Relaxed structures from a DFT study of these cases:
- a 2-atom W cluster on monolayer 1T-PtSe2
- a single W adatom on monolayer 1T-PtSe2
- a 3-atom W cluster on monolayer 1T-PtSe2
- a 4-atom W cluster on monolayer 1T-PtSe2
- a 5-atom W cluster on monolayer 1T-PtSe2
- a 6-atom W cluster on monolayer 1T-PtSe2

They can include metastable forms and reference structures, such as a clean host or a free molecule. Learned potentials proposed many of the starting structures, and made any amorphous part.

A slab (Pt16Se32W4), relaxed in r2SCAN+rVV10:
52
Lattice="14.7368 0 0 7.3684 12.7624 0 0 0 21.2" pbc="T T F"
Se 7.077 8.34 1.722
Se 12.969 11.742 1.846
Se 3.615 2.279 1.948
Se 5.468 5.288 1.918
Se 14.834 8.373 1.948
Se 18.366 8.473 1.917
Se 7.391 2.167 1.971
Se 9.248 5.331 2.023
Se 11.05 8.509 2.008
Se 9.21 11.696 2.008
Se 16.625 11.698 1.971
Se 20.294 11.725 2.023
Se 11.097 2.152 2.067
Se 16.483 5.263 2.09
Se 14.748 2.105 2.177
Se 12.881 5.338 2.177
Pt 9.083 9.498 3.144
Pt 3.727 0.102 3.191
Pt 7.292 6.354 3.238
Pt 20.202 9.519 3.238
Pt 13.004 9.558 3.191
Pt 7.403 0.02 3.263
Pt 5.522 3.222 3.291
Pt 9.218 3.208 3.348
Pt 18.38 6.357 3.276
Pt 16.604 9.553 3.291
Pt 18.44 12.76 3.348
Pt 11.023 6.418 3.429
Pt 7.386 12.719 3.429
Pt 12.897 3.192 3.468
Pt 16.578 3.192 3.473
Pt 14.737 6.379 3.473
Se 11.523 10.907 4.525
Se 5.566 1.086 4.595
Se 9.207 1.062 4.647
Se 7.357 4.266 4.642
Se 5.475 7.415 4.558
Se 9.072 7.469 4.606
Se 7.32 10.504 4.606
Se 18.425 10.619 4.642
Se 14.776 10.659 4.595
Se 12.885 1.028 4.748
Se 3.724 4.279 4.678
Se 11.017 4.264 4.749
Se 16.62 7.466 4.678
Se 1.929 0.89 4.808
Se 14.728 4.249 4.838
Se 12.788 7.607 4.808
W 9.735 9.875 5.765
W 11.599 8.815 6.81
W 9.748 12.019 6.81
W 11.925 11.14 6.947

A slab (Pt16Se32W4), relaxed in r2SCAN+rVV10:
52
Lattice="14.7368 0 0 7.3684 12.7624 0 0 0 21.2" pbc="T T F"
Se 7.209 2.005 1.934
Se 11.089 2.068 1.909
Se 14.868 2.051 1.886
Se 9.167 5.343 1.854
Se 12.964 5.316 1.909
Se 11.078 8.707 1.935
Se 3.683 2.107 1.967
Se 5.486 5.301 1.999
Se 16.57 5.345 2.038
Se 7.363 8.552 1.999
Se 9.228 11.71 1.967
Se 20.235 11.694 2.038
Se 14.714 8.524 2.122
Se 18.389 8.527 2.07
Se 12.923 11.682 2.08
Se 16.554 11.711 2.122
Pt 9.202 3.18 3.121
Pt 11.058 6.394 3.122
Pt 12.978 3.143 3.177
Pt 3.678 0.004 3.318
Pt 1.866 3.178 3.296
Pt 5.491 3.165 3.324
Pt 7.362 6.385 3.295
Pt 9.215 9.616 3.325
Pt 7.391 12.749 3.296
Pt 7.333 0.005 3.435
Pt 11.06 0.026 3.387
Pt 14.718 6.362 3.387
Pt 18.41 6.384 3.368
Pt 12.873 9.6 3.435
Pt 16.567 9.579 3.437
Pt 20.255 9.58 3.368
Se 11.201 4.169 4.525
Se 1.843 1.063 4.625
Se 12.941 1.095 4.616
Se 7.422 4.224 4.587
Se 14.733 4.198 4.616
Se 9.263 7.414 4.587
Se 5.477 1.081 4.7
Se 9.2 1.203 4.736
Se 3.675 4.249 4.676
Se 5.541 7.436 4.669
Se 12.769 7.385 4.736
Se 16.569 7.425 4.729
Se 7.368 10.646 4.676
Se 11.012 10.669 4.7
Se 18.433 10.654 4.729
Se 14.734 10.637 4.797
W 9.393 3.534 5.997
W 10.845 6.051 5.998
W 9.005 5.435 7.573
W 10.947 4.314 7.764

A slab (Pt16Se32W4, net moment 1.5 μB), relaxed in r2SCAN+rVV10:
52
Lattice="14.7368 0 0 7.3684 12.7624 0 0 0 21.2" pbc="T T F"
Se 11.075 2.509 1.497
Se 20.605 11.528 1.497
Se 9.242 5.664 1.595
Se 7.684 8.362 1.595
Se 12.97 5.561 1.789
Se 9.459 11.643 1.789
Se 14.724 2.12 1.9
Se 5.478 5.29 1.898
Se 3.68 2.098 2.001
Se 16.552 5.329 2.001
Se 11.17 8.576 1.957
Pt 18.369 12.733 1.994
Se 7.374 1.994 2.103
Se 18.309 8.579 2.103
Se 14.809 8.54 2.174
Se 12.958 11.745 2.174
Se 16.361 11.573 2.264
Pt 9.165 3.411 2.929
Pt 5.695 9.422 2.929
Pt 12.895 3.254 3.107
Pt 7.381 6.389 3.114
Pt 11.052 6.438 3.134
Pt 9.259 9.543 3.134
Pt 7.423 12.731 3.107
Pt 5.51 3.182 3.303
Pt 16.558 3.178 3.275
Pt 18.406 6.371 3.303
Pt 3.674 0.003 3.37
Pt 14.734 6.371 3.37
Pt 12.904 9.577 3.425
Pt 16.562 9.546 3.667
Pt 14.706 12.76 3.667
W 10.848 1.583 3.967
W 19.689 11.794 3.967
Se 11.034 4.159 4.548
Se 7.441 4.277 4.456
Se 9.186 7.431 4.483
Se 5.582 7.495 4.457
Se 7.276 10.667 4.548
Se 1.719 1.058 4.601
Se 3.669 4.245 4.606
Se 14.671 4.15 4.601
Se 12.833 7.379 4.658
Se 10.965 10.615 4.658
Se 5.403 1.157 4.794
Se 16.598 7.291 4.794
W 13.173 1.224 4.916
Se 14.636 10.577 4.938
Se 8.938 1.015 5.478
Se 18.242 10.424 5.478
W 11.194 0.082 6.018
Se 12.961 1.101 7.368

A slab (Pt16Se32W4), relaxed in PBEsol:
52
Lattice="14.8016 0 0 7.4008 12.8186 0 0 0 21.2933" pbc="T T F"
Se 7.104 8.374 1.8
Se 13.046 11.805 1.832
Se 7.42 2.185 2.03
Se 3.635 2.319 1.992
Se 5.495 5.316 1.994
Se 14.927 8.398 1.992
Se 11.098 8.518 1.989
Se 18.453 8.51 1.994
Se 16.703 11.743 2.03
Se 9.225 11.762 1.989
Se 11.143 2.16 2.127
Se 9.277 5.354 2.086
Se 20.376 11.766 2.086
Se 14.815 2.118 2.23
Se 16.566 5.291 2.155
Se 12.942 5.361 2.23
Pt 3.736 0.105 3.133
Pt 9.129 9.544 3.09
Pt 13.06 9.592 3.133
Pt 7.43 0.017 3.268
Pt 5.545 3.234 3.332
Pt 7.327 6.384 3.29
Pt 18.463 6.387 3.321
Pt 16.674 9.595 3.332
Pt 20.293 9.562 3.29
Pt 9.257 3.222 3.379
Pt 11.074 6.451 3.442
Pt 7.423 12.774 3.442
Pt 18.52 12.815 3.379
Pt 1.851 3.206 3.506
Pt 12.955 3.207 3.492
Pt 14.803 6.409 3.506
Se 11.539 10.935 4.408
Se 5.566 1.049 4.567
Se 9.237 1.06 4.64
Se 5.5 7.448 4.586
Se 9.131 7.543 4.58
Se 7.398 10.545 4.58
Se 14.793 10.705 4.566
Se 12.949 1.031 4.741
Se 3.738 4.296 4.689
Se 7.391 4.28 4.653
Se 11.068 4.289 4.741
Se 16.691 7.499 4.689
Se 18.503 10.67 4.653
Se 1.96 0.877 4.756
Se 14.79 4.266 4.836
Se 12.841 7.668 4.756
W 9.797 9.929 5.722
W 11.698 8.894 6.734
W 9.851 12.093 6.734
W 12.042 11.226 6.797

A slab (Pt16Se32W4), relaxed in rev-vdW-DF2:
52
Lattice="14.8747 0 0 7.4374 12.8819 0 0 0 21.3984" pbc="T T F"
Se 7.149 8.421 1.763
Se 5.517 5.34 1.945
Se 18.539 8.549 1.945
Se 13.093 11.853 1.865
Se 7.459 2.189 2.001
Se 3.646 2.304 1.977
Se 14.974 8.447 1.977
Se 11.153 8.584 2.026
Se 9.291 11.807 2.026
Se 16.782 11.806 2.001
Se 11.201 2.173 2.1
Se 16.642 5.314 2.121
Se 9.331 5.381 2.056
Se 20.481 11.831 2.056
Se 14.885 2.126 2.212
Se 13.003 5.387 2.212
Pt 3.762 0.104 3.207
Pt 9.177 9.592 3.167
Pt 13.127 9.647 3.207
Pt 7.471 0.019 3.29
Pt 5.573 3.252 3.323
Pt 7.36 6.414 3.275
Pt 18.552 6.417 3.31
Pt 16.759 9.641 3.323
Pt 20.39 9.608 3.275
Pt 9.304 3.238 3.381
Pt 18.612 12.88 3.381
Pt 13.017 3.221 3.505
Pt 16.732 3.223 3.512
Pt 14.876 6.438 3.512
Pt 11.126 6.479 3.463
Pt 7.455 12.837 3.463
Se 11.63 11.009 4.544
Se 5.615 1.092 4.624
Se 5.525 7.484 4.598
Se 9.158 7.546 4.638
Se 7.396 10.599 4.638
Se 14.91 10.758 4.624
Se 9.289 1.069 4.679
Se 3.759 4.319 4.715
Se 7.424 4.305 4.677
Se 16.776 7.537 4.715
Se 18.596 10.718 4.676
Se 1.952 0.892 4.837
Se 13.006 1.035 4.783
Se 11.118 4.305 4.783
Se 12.904 7.686 4.837
Se 14.866 4.289 4.875
W 9.831 9.97 5.798
W 11.704 8.901 6.854
W 9.841 12.127 6.854
W 12.035 11.243 6.994

A slab (Pt16Se32W4), relaxed in PBEsol:
52
Lattice="14.8016 0 0 7.4008 12.8186 0 0 0 21.2933" pbc="T T F"
Se 11.14 2.065 1.926
Se 14.947 2.053 1.919
Se 13.033 5.343 1.926
Se 9.194 5.374 1.866
Se 7.237 2.006 1.991
Se 3.706 2.107 2.018
Se 5.505 5.323 2.049
Se 7.394 8.594 2.049
Se 11.132 8.753 1.991
Se 9.279 11.76 2.018
Se 16.641 5.369 2.086
Se 18.463 8.568 2.123
Se 12.982 11.733 2.148
Se 20.323 11.746 2.086
Se 14.774 8.568 2.184
Se 16.619 11.763 2.184
Pt 9.241 3.194 3.1
Pt 11.105 6.423 3.1
Pt 13.045 3.151 3.156
Pt 3.697 0.002 3.349
Pt 1.876 3.191 3.309
Pt 5.516 3.18 3.349
Pt 7.391 6.415 3.304
Pt 9.255 9.656 3.349
Pt 7.426 12.803 3.309
Pt 11.106 0.031 3.403
Pt 14.777 6.39 3.403
Pt 18.487 6.413 3.388
Pt 20.341 9.625 3.388
Pt 7.368 0.007 3.479
Pt 12.929 9.639 3.48
Pt 16.638 9.622 3.47
Se 11.25 4.187 4.458
Se 1.849 1.069 4.616
Se 12.999 1.109 4.586
Se 7.474 4.244 4.558
Se 14.79 4.211 4.587
Se 9.313 7.428 4.558
Se 5.499 1.091 4.705
Se 9.249 1.234 4.713
Se 3.689 4.268 4.664
Se 12.806 7.396 4.713
Se 5.564 7.469 4.652
Se 16.636 7.452 4.72
Se 7.4 10.695 4.664
Se 11.055 10.716 4.705
Se 18.516 10.709 4.72
Se 14.798 10.684 4.805
W 9.45 3.553 5.949
W 10.898 6.063 5.949
W 9.069 5.446 7.538
W 11.015 4.322 7.71

A slab (Pt16Se32W4, net moment 0.3 μB), relaxed in rev-vdW-DF2:
52
Lattice="14.8747 0 0 7.4374 12.8819 0 0 0 21.3984" pbc="T T F"
Se 11.189 2.08 1.929
Se 15.021 2.062 1.895
Se 9.25 5.394 1.874
Se 13.09 5.373 1.928
Se 7.273 2.018 1.97
Se 3.723 2.119 1.992
Se 5.534 5.351 2.028
Se 7.43 8.635 2.028
Se 11.185 8.794 1.971
Se 9.323 11.818 1.992
Se 16.723 5.397 2.067
Se 18.555 8.61 2.105
Se 13.046 11.791 2.12
Se 20.421 11.803 2.067
Se 14.85 8.606 2.166
Se 16.706 11.821 2.166
Pt 9.283 3.207 3.145
Pt 11.161 6.46 3.145
Pt 13.113 3.164 3.181
Pt 1.885 3.206 3.318
Pt 7.426 6.447 3.321
Pt 7.463 12.867 3.318
Pt 3.715 0.002 3.352
Pt 11.165 0.028 3.423
Pt 5.54 3.194 3.355
Pt 14.854 6.419 3.423
Pt 18.579 6.444 3.4
Pt 9.301 9.707 3.355
Pt 20.443 9.672 3.4
Pt 7.403 0.008 3.484
Pt 12.991 9.688 3.484
Pt 16.72 9.67 3.483
Se 11.308 4.207 4.52
Se 13.07 1.109 4.637
Se 14.871 4.229 4.637
Se 7.497 4.273 4.621
Se 9.345 7.474 4.621
Se 1.86 1.073 4.653
Se 5.524 1.095 4.74
Se 3.708 4.287 4.706
Se 5.59 7.507 4.699
Se 7.438 10.748 4.706
Se 11.111 10.771 4.74
Se 9.293 1.225 4.785
Se 12.882 7.442 4.785
Se 16.723 7.49 4.769
Se 14.869 10.738 4.846
Se 18.608 10.757 4.769
W 9.495 3.578 6.031
W 10.945 6.091 6.032
W 9.105 5.478 7.632
W 11.062 4.348 7.809

A slab (Pt16Se32W5), relaxed in r2SCAN+rVV10:
53
Lattice="14.7368 0 0 7.3684 12.7624 0 0 0 21.2" pbc="T T F"
Se 11.266 2.048 1.758
Se 7.403 8.614 1.835
Se 18.366 8.872 1.751
Se 20.301 11.747 1.806
Se 14.712 2.138 1.9
Se 3.643 2.057 2.047
Se 7.415 2.103 2.04
Se 5.429 5.272 1.965
Se 9.201 5.262 2.016
Se 11.102 8.478 2.046
Se 9.297 11.702 1.987
Se 16.526 11.714 2.035
Se 12.924 5.346 2.074
Se 16.591 5.287 2.1
Se 14.771 8.486 2.118
Se 12.924 11.705 2.135
Pt 18.425 6.548 3.137
Pt 11.102 0.023 3.211
Pt 9.341 3.089 3.201
Pt 7.349 6.436 3.19
Pt 20.269 9.682 3.163
Pt 7.376 12.756 3.205
Pt 12.91 3.167 3.29
Pt 9.225 9.577 3.283
Pt 7.384 0.002 3.448
Pt 16.508 3.118 3.361
Pt 5.46 3.175 3.37
Pt 11.041 6.365 3.369
Pt 14.758 6.35 3.445
Pt 12.913 9.55 3.42
Pt 16.61 9.62 3.379
Pt 11.04 12.735 3.43
Se 12.922 1.031 4.544
Se 5.523 7.564 4.519
Se 9.149 7.441 4.597
Se 7.368 10.652 4.557
Se 18.489 10.703 4.588
Se 1.757 0.971 4.68
Se 9.268 1.062 4.74
Se 11.021 4.2 4.691
Se 14.705 4.2 4.71
Se 7.015 4.554 4.718
Se 12.879 7.42 4.735
Se 11.03 10.587 4.723
Se 5.589 1.075 4.825
Se 16.7 7.417 4.752
Se 14.751 10.611 4.777
Se 3.509 3.784 4.959
W 8.685 3.238 5.838
W 3.967 5.969 5.815
W 6.558 2.682 6.724
W 6.269 5.078 7.008
W 4.21 4.065 7.331

A slab (Pt16Se32W5, net moment 2 μB), relaxed in r2SCAN+rVV10:
53
Lattice="14.7368 0 0 7.3684 12.7624 0 0 0 21.2" pbc="T T F"
Se 7.295 8.977 1.592
Se 11.185 8.599 1.734
Se 9.107 5.124 1.821
Se 13.079 5.194 1.882
Se 9.246 11.991 1.922
Se 14.779 2.105 2.009
Se 5.409 5.099 2.014
Se 16.547 5.307 2.016
Se 14.789 8.448 2.018
Se 18.403 8.505 1.999
Se 3.76 2.133 2.131
Se 10.985 2.141 2.097
Se 16.559 11.712 2.12
Se 12.899 11.774 2.111
Se 20.259 11.753 2.054
Se 7.348 2.125 2.242
Pt 7.26 6.432 2.835
Pt 11.101 6.386 2.957
Pt 9.254 9.727 2.958
Pt 12.92 3.173 3.327
Pt 18.384 6.322 3.315
Pt 12.902 9.56 3.303
Pt 20.277 9.62 3.292
Pt 3.681 0.046 3.448
Pt 11.048 0.009 3.42
Pt 14.757 0.045 3.369
Pt 1.85 3.181 3.363
Pt 14.755 6.322 3.36
Pt 16.583 9.545 3.382
Pt 9.181 3.208 3.494
Pt 14.738 12.747 3.503
Pt 5.511 3.144 3.575
Se 9.125 7.487 3.903
Se 5.561 7.395 4.475
Se 11.087 4.394 4.618
Se 7.465 10.578 4.636
Se 1.828 1.082 4.748
Se 12.899 1.074 4.723
Se 14.734 4.214 4.684
Se 12.843 7.392 4.663
Se 16.584 7.421 4.702
Se 10.964 10.542 4.71
Se 14.708 10.552 4.717
Se 18.437 10.605 4.715
Se 9.232 1.054 4.832
Se 3.621 4.273 4.751
Se 5.519 0.988 4.888
Se 7.438 4.03 5.202
W 7.623 6.616 5.769
W 10.581 6.78 5.79
W 9.281 8.899 5.916
W 9.189 5.187 6.992
W 8.632 7.395 7.783

A slab (Pt16Se32W5), relaxed in r2SCAN+rVV10:
53
Lattice="14.7368 0 0 7.3684 12.7624 0 0 0 21.2" pbc="T T F"
Se 18.46 8.868 1.736
Se 7.383 2.158 1.939
Se 14.714 8.504 1.898
Se 16.592 11.801 1.854
Se 11.06 2.164 1.959
Se 9.182 5.346 2.032
Se 12.864 5.271 2.014
Se 16.645 5.256 2.048
Se 11.02 8.493 2.009
Se 9.196 11.685 2.048
Se 12.872 11.704 1.969
Se 20.295 11.694 2.015
Se 3.677 2.093 2.071
Se 14.738 2.143 2.065
Se 5.487 5.278 2.09
Se 7.335 8.49 2.065
Pt 7.375 0.025 3.247
Pt 18.425 6.523 3.192
Pt 16.575 9.676 3.158
Pt 11.056 0.033 3.265
Pt 9.216 3.2 3.305
Pt 11.041 6.374 3.347
Pt 14.738 6.39 3.262
Pt 12.894 9.565 3.28
Pt 20.236 9.62 3.345
Pt 1.872 3.136 3.429
Pt 5.568 3.117 3.365
Pt 12.877 3.184 3.372
Pt 7.349 6.349 3.389
Pt 9.194 9.553 3.367
Pt 11.056 12.725 3.365
Pt 7.365 12.758 3.375
Se 16.545 7.586 4.444
Se 9.207 1.063 4.585
Se 12.925 7.449 4.621
Se 14.748 10.643 4.573
Se 18.36 10.684 4.584
Se 1.85 0.993 4.748
Se 5.563 0.979 4.684
Se 12.871 1.052 4.676
Se 7.387 4.212 4.681
Se 11.035 4.248 4.677
Se 5.475 7.436 4.721
Se 9.211 7.432 4.698
Se 7.366 10.626 4.717
Se 11.073 10.593 4.662
Se 14.805 4.324 4.754
Se 3.748 3.8 4.927
W 3.565 6.116 6.023
W 16.303 7.273 6.992
W 15.777 5.008 7.061
W 3.127 4.036 7.438
W 18.023 6.234 8.398

A slab (Pt16Se32W5), relaxed in r2SCAN+rVV10:
53
Lattice="14.7368 0 0 7.3684 12.7624 0 0 0 21.2" pbc="T T F"
Se 11.11 1.975 1.808
Se 7.153 2.026 1.866
Se 14.979 1.97 1.88
Se 9.106 5.421 1.856
Se 12.944 5.364 1.852
Se 11.031 8.735 1.913
Se 3.674 2.133 2.002
Se 9.197 11.657 2.034
Se 12.907 11.732 1.974
Se 5.521 5.341 2.09
Se 16.567 5.323 2.075
Se 7.374 8.548 2.116
Se 14.747 8.495 2.051
Se 18.437 8.516 2.107
Se 16.572 11.688 2.052
Se 20.306 11.681 2.102
Pt 9.123 3.142 2.985
Pt 13.022 3.065 3.053
Pt 10.993 6.497 3.13
Pt 3.693 0.004 3.312
Pt 7.335 0.01 3.329
Pt 12.896 9.615 3.322
Pt 11.055 0.011 3.371
Pt 1.872 3.156 3.361
Pt 5.514 3.174 3.355
Pt 7.359 6.39 3.408
Pt 14.697 6.379 3.363
Pt 18.409 6.382 3.418
Pt 9.235 9.608 3.424
Pt 16.573 9.575 3.399
Pt 7.432 12.753 3.394
Pt 5.535 9.579 3.451
Se 11.056 4.187 4.11
Se 9.188 1.175 4.627
Se 12.801 7.439 4.628
Se 1.896 1.054 4.694
Se 5.515 1.063 4.659
Se 3.686 4.247 4.735
Se 7.463 4.195 4.679
Se 14.638 4.188 4.654
Se 16.539 7.436 4.728
Se 11.094 10.682 4.678
Se 14.727 10.653 4.7
Se 18.404 10.666 4.739
Se 12.951 1.065 4.778
Se 5.518 7.434 4.766
Se 9.194 7.457 4.812
Se 7.381 10.648 4.791
W 12.456 3.312 5.991
W 9.593 3.526 5.962
W 10.704 5.708 6.003
W 12.596 5.371 7.425
W 11.106 3.625 7.937

A slab (Pt16Se32W5), relaxed in r2SCAN+rVV10:
53
Lattice="14.7368 0 0 7.3684 12.7624 0 0 0 21.2" pbc="T T F"
Se 7.054 8.407 1.525
Se 11.313 8.486 1.674
Se 11.031 2.143 1.829
Se 3.661 2.229 1.831
Se 14.72 2.294 1.786
Se 9.195 5.337 1.751
Se 13.043 5.256 1.795
Se 20.212 11.725 1.806
Se 7.296 2.092 1.888
Se 5.434 5.238 1.88
Se 14.894 8.453 1.869
Se 18.369 8.51 1.932
Se 9.141 11.645 1.852
Se 16.519 11.668 1.929
Se 16.625 5.322 1.956
Se 12.809 11.617 2.013
Pt 9.12 8.498 2.876
Pt 7.335 6.396 3.008
Pt 11.062 6.372 2.983
Pt 14.654 0.016 3.065
Pt 9.172 3.212 3.126
Pt 20.298 9.64 3.096
Pt 11.018 0.018 3.163
Pt 5.495 3.184 3.247
Pt 12.868 3.205 3.185
Pt 16.552 3.184 3.22
Pt 14.794 6.345 3.211
Pt 10.958 12.743 3.203
Pt 3.695 6.384 3.267
Pt 12.87 9.552 3.332
Pt 16.601 9.578 3.309
Pt 14.688 12.748 3.252
W 8.966 10.862 4.218
Se 10.98 4.337 4.423
Se 1.721 1.001 4.539
Se 9.187 1.105 4.502
Se 12.871 1.052 4.469
Se 7.397 4.34 4.479
Se 5.717 7.565 4.545
Se 5.444 0.998 4.584
Se 3.665 4.239 4.587
Se 14.705 4.224 4.566
Se 12.869 7.346 4.603
Se 16.594 7.435 4.613
Se 14.718 10.648 4.645
Se 18.511 10.698 4.557
W 10.697 8.591 4.843
W 7.933 8.677 5.202
W 11.326 10.965 5.197
Se 7.454 10.94 6.247
Se 9.583 7.419 6.764
W 9.643 9.913 6.805
Se 11.351 11.45 7.647

A slab (Pt16Se32W5), relaxed in r2SCAN+rVV10:
53
Lattice="14.7368 0 0 7.3684 12.7624 0 0 0 21.2" pbc="T T F"
Se 7.375 8.396 1.787
Se 11.288 8.436 1.815
Se 14.838 2.44 1.884
Se 12.959 5.354 1.912
Se 11.044 2.153 1.957
Se 9.209 5.288 1.954
Se 18.204 8.384 1.963
Se 14.751 8.527 2.021
Se 20.256 11.719 1.951
Se 9.15 11.795 1.978
Se 7.323 2.12 2.07
Se 5.485 5.31 2.115
Se 16.635 5.305 2.092
Se 12.883 11.695 2.067
Se 16.528 11.673 2.054
Se 3.662 2.136 2.166
Pt 9.287 9.488 3.018
Pt 5.494 9.484 3.109
Pt 14.676 0.175 3.24
Pt 11.106 6.369 3.222
Pt 11.017 0.01 3.309
Pt 9.214 3.191 3.326
Pt 12.916 3.277 3.256
Pt 7.401 6.376 3.312
Pt 14.754 6.394 3.321
Pt 12.925 9.544 3.346
Pt 3.632 0 3.424
Pt 16.545 9.558 3.414
Pt 14.709 12.757 3.399
Pt 5.522 3.191 3.453
Pt 16.591 3.257 3.478
Pt 18.39 6.377 3.457
Se 7.441 10.239 4.412
Se 9.293 7.458 4.517
Se 12.777 1.157 4.635
Se 11.059 4.281 4.611
Se 12.894 7.412 4.622
Se 10.917 10.564 4.643
Se 18.56 10.636 4.639
Se 9.201 1.079 4.681
Se 7.415 4.277 4.695
Se 14.689 4.311 4.689
Se 16.536 7.446 4.746
Se 5.641 7.525 4.735
Se 14.713 10.642 4.749
Se 1.764 1.018 4.792
Se 5.503 1.038 4.754
Se 3.719 4.27 4.84
W 21.516 12.118 5.813
W 8.928 10.592 6.478
W 6.592 9.436 6.58
W 19.642 10.974 6.874
W 1.27 0.016 7.115

A slab (Pt16Se32W5, net moment 0.5 μB), relaxed in r2SCAN+rVV10:
53
Lattice="14.7368 0 0 7.3684 12.7624 0 0 0 21.2" pbc="T T F"
Se 7.305 8.978 1.564
Se 11.186 8.591 1.748
Se 9.075 5.115 1.835
Se 13.079 5.211 1.874
Se 9.261 11.98 1.903
Se 14.787 2.115 1.986
Se 5.404 5.089 2.02
Se 16.546 5.315 2.016
Se 18.384 8.508 1.999
Se 20.253 11.772 2.026
Se 3.761 2.134 2.129
Se 10.995 2.136 2.088
Se 14.763 8.487 2.054
Se 12.918 11.737 2.142
Se 16.556 11.716 2.135
Se 7.338 2.111 2.254
Pt 7.243 6.417 2.866
Pt 9.252 9.724 2.946
Pt 11.1 6.379 2.957
Pt 0.028 0.05 3.337
Pt 12.932 3.178 3.306
Pt 18.381 6.327 3.317
Pt 20.281 9.627 3.259
Pt 3.686 0.03 3.442
Pt 11.053 0.012 3.419
Pt 1.851 3.187 3.357
Pt 14.75 6.333 3.362
Pt 12.892 9.547 3.354
Pt 16.583 9.554 3.401
Pt 9.169 3.202 3.498
Pt 14.741 12.739 3.53
Pt 5.51 3.142 3.586
Se 9.112 7.492 3.917
Se 5.561 7.412 4.462
Se 11.095 4.388 4.588
Se 7.473 10.585 4.586
Se 1.832 1.08 4.722
Se 12.914 1.08 4.702
Se 14.738 4.22 4.669
Se 12.838 7.386 4.675
Se 16.583 7.423 4.709
Se 10.964 10.526 4.703
Se 18.457 10.603 4.706
Se 9.245 1.053 4.832
Se 3.624 4.281 4.756
Se 14.721 10.551 4.765
Se 5.511 0.985 4.897
Se 7.427 4.028 5.231
W 7.617 6.597 5.792
W 10.561 6.756 5.797
W 9.273 8.868 5.946
W 9.18 5.156 7.004
W 8.607 7.368 7.802

A slab (Pt16Se32W5), relaxed in r2SCAN+rVV10:
53
Lattice="14.7368 0 0 7.3684 12.7624 0 0 0 21.2" pbc="T T F"
Se 7.066 8.407 1.517
Se 11.316 8.505 1.712
Se 11.028 2.137 1.814
Se 3.67 2.195 1.826
Se 14.727 2.273 1.763
Se 9.204 5.342 1.752
Se 13.027 5.285 1.787
Se 20.214 11.721 1.806
Se 7.297 2.09 1.885
Se 5.416 5.232 1.863
Se 14.891 8.47 1.88
Se 18.365 8.517 1.937
Se 9.147 11.636 1.863
Se 16.522 11.672 1.936
Se 16.616 5.347 1.952
Se 12.81 11.607 2.041
Pt 9.112 8.472 2.901
Pt 7.326 6.384 2.992
Pt 11.071 6.375 2.987
Pt 14.659 0.011 3.068
Pt 9.176 3.211 3.117
Pt 5.565 9.639 3.095
Pt 11.023 0.021 3.165
Pt 5.491 3.178 3.237
Pt 12.874 3.207 3.152
Pt 16.555 3.185 3.191
Pt 14.791 6.353 3.209
Pt 10.953 12.74 3.218
Pt 3.688 6.388 3.262
Pt 16.604 9.587 3.319
Pt 14.691 12.75 3.259
Pt 12.873 9.559 3.376
W 8.956 10.838 4.218
Se 10.992 4.328 4.409
Se 1.72 1.018 4.526
Se 9.192 1.113 4.499
Se 12.877 1.064 4.457
Se 14.704 4.219 4.536
Se 7.393 4.339 4.463
Se 5.709 7.552 4.538
Se 5.449 1.004 4.589
Se 3.661 4.237 4.569
Se 12.885 7.34 4.631
Se 16.595 7.441 4.619
Se 18.523 10.699 4.56
Se 14.734 10.659 4.661
W 10.699 8.58 4.863
W 7.937 8.639 5.216
W 11.295 10.964 5.221
Se 7.43 10.916 6.23
Se 9.588 7.412 6.79
W 9.619 9.905 6.82
Se 11.304 11.46 7.672

A slab (Pt16Se32W5), relaxed in PBEsol:
53
Lattice="14.8016 0 0 7.4008 12.8186 0 0 0 21.2933" pbc="T T F"
Se 7.395 8.412 1.79
Se 11.35 8.456 1.853
Se 20.317 11.774 1.942
Se 11.101 2.186 2.006
Se 14.91 2.425 1.994
Se 9.259 5.317 2.008
Se 13.022 5.372 1.987
Se 18.268 8.4 2.019
Se 9.22 11.866 1.961
Se 7.356 2.137 2.123
Se 14.82 8.539 2.07
Se 12.95 11.747 2.102
Se 16.592 11.715 2.097
Se 3.668 2.163 2.232
Se 5.5 5.335 2.179
Se 16.704 5.327 2.175
Pt 9.331 9.534 2.969
Pt 5.498 9.523 3.074
Pt 14.746 0.15 3.215
Pt 11.061 0.012 3.303
Pt 9.256 3.21 3.35
Pt 12.973 3.289 3.309
Pt 7.434 6.412 3.323
Pt 11.156 6.402 3.256
Pt 14.82 6.417 3.368
Pt 12.981 9.585 3.359
Pt 16.611 9.595 3.439
Pt 11.055 12.815 3.423
Pt 14.775 12.814 3.414
Pt 5.547 3.207 3.485
Pt 16.666 3.268 3.547
Pt 18.473 6.405 3.51
Se 7.462 10.362 4.282
Se 9.323 7.538 4.486
Se 12.85 1.126 4.601
Se 11.103 4.304 4.617
Se 12.949 7.455 4.627
Se 10.963 10.603 4.586
Se 18.647 10.684 4.597
Se 5.524 1.034 4.738
Se 9.249 1.081 4.661
Se 7.451 4.306 4.687
Se 14.75 4.329 4.725
Se 5.68 7.579 4.705
Se 14.773 10.69 4.734
Se 1.771 0.976 4.786
Se 16.606 7.483 4.76
Se 3.745 4.287 4.859
W 21.59 12.157 5.813
W 8.966 10.588 6.321
W 6.607 9.458 6.426
W 19.718 10.978 6.826
W 8.706 12.756 7.069
